Relaxed structures: ScNbN2

The Sc and Nb atoms of ScNbN2 were arranged in different patterns on the sites that they share. All patterns used one cell of 16 atoms with 8 of these sites, and the atoms and the lattice relaxed.

ScNbN2 (P63/mmc), relaxed in r2SCAN (VASP):
{"group": "P6_3/mmc", "cell": {"a": 3.072, "c": 10.611}, "sites": [["N", "4f", "1/3", "2/3", 0.6238], ["Nb", "2c", "1/3", "2/3", 0.25], ["Sc", "2a", 0, 0, 0]]}

ScNbN2 (P63/mmc), relaxed in PBEsol (Quantum ESPRESSO):
{"group": "P6_3/mmc", "cell": {"a": 3.049, "c": 10.499}, "sites": [["N", "4f", "1/3", "2/3", 0.6243], ["Nb", "2c", "1/3", "2/3", 0.25], ["Sc", "2a", 0, 0, 0]]}

ScNbN2 (P-6m2), relaxed in r2SCAN (VASP):
{"group": "P-6m2", "cell": {"a": 3.093, "c": 21.19}, "sites": [["N", "2h", "1/3", "2/3", 0.186], ["N", "2h", "1/3", "2/3", 0.3159], ["N", "2i", "2/3", "1/3", 0.0624], ["N", "2i", "2/3", "1/3", 0.4371], ["Nb", "1c", "1/3", "2/3", 0], ["Nb", "1d", "1/3", "2/3", 0.5], ["Nb", "2g", 0, 0, 0.372], ["Sc", "2g", 0, 0, 0.125], ["Sc", "2i", "2/3", "1/3", 0.25]]}

ScNbN2 (P-6m2), relaxed in PBEsol (Quantum ESPRESSO):
{"group": "P-6m2", "cell": {"a": 3.069, "c": 20.963}, "sites": [["N", "2h", "1/3", "2/3", 0.1859], ["N", "2h", "1/3", "2/3", 0.3156], ["N", "2i", "2/3", "1/3", 0.0621], ["N", "2i", "2/3", "1/3", 0.4375], ["Nb", "1c", "1/3", "2/3", 0], ["Nb", "1d", "1/3", "2/3", 0.5], ["Nb", "2g", 0, 0, 0.3723], ["Sc", "2g", 0, 0, 0.1251], ["Sc", "2i", "2/3", "1/3", 0.2501]]}

ScNbN2 (P-3m1), relaxed in PBEsol (Quantum ESPRESSO):
{"group": "P-3m1", "cell": {"a": 3.069, "c": 20.99}, "sites": [["N", "2d", "1/3", "2/3", 0.3127], ["N", "2d", "1/3", "2/3", 0.4379], ["N", "2d", "1/3", "2/3", 0.8088], ["N", "2d", "1/3", "2/3", 0.9381], ["Nb", "2c", 0, 0, 0.2467], ["Nb", "2d", "1/3", "2/3", 0.6249], ["Sc", "1a", 0, 0, 0], ["Sc", "1b", 0, 0, 0.5], ["Sc", "2d", "1/3", "2/3", 0.1248]]}

ScNbN2 (P3m1), unstable to distortion according to a learned potential, relaxed in PBEsol (Quantum ESPRESSO):
{"group": "P3m1", "cell": {"a": 3.062, "c": 21.133}, "sites": [["N", "1b", "1/3", "2/3", 0.3123], ["N", "1b", "1/3", "2/3", 0.4408], ["N", "1b", "1/3", "2/3", 0.8131], ["N", "1b", "1/3", "2/3", 0.9373], ["N", "1c", "2/3", "1/3", 0.0606], ["N", "1c", "2/3", "1/3", 0.189], ["N", "1c", "2/3", "1/3", 0.5618], ["N", "1c", "2/3", "1/3", 0.6858], ["Nb", "1a", 0, 0, 0.4973], ["Nb", "1a", 0, 0, 0.7492], ["Nb", "1b", "1/3", "2/3", 0.6233], ["Nb", "1c", "2/3", "1/3", 0.8759], ["Sc", "1a", 0, 0, 0.0016], ["Sc", "1a", 0, 0, 0.251], ["Sc", "1b", "1/3", "2/3", 0.1264], ["Sc", "1c", "2/3", "1/3", 0.3748]]}
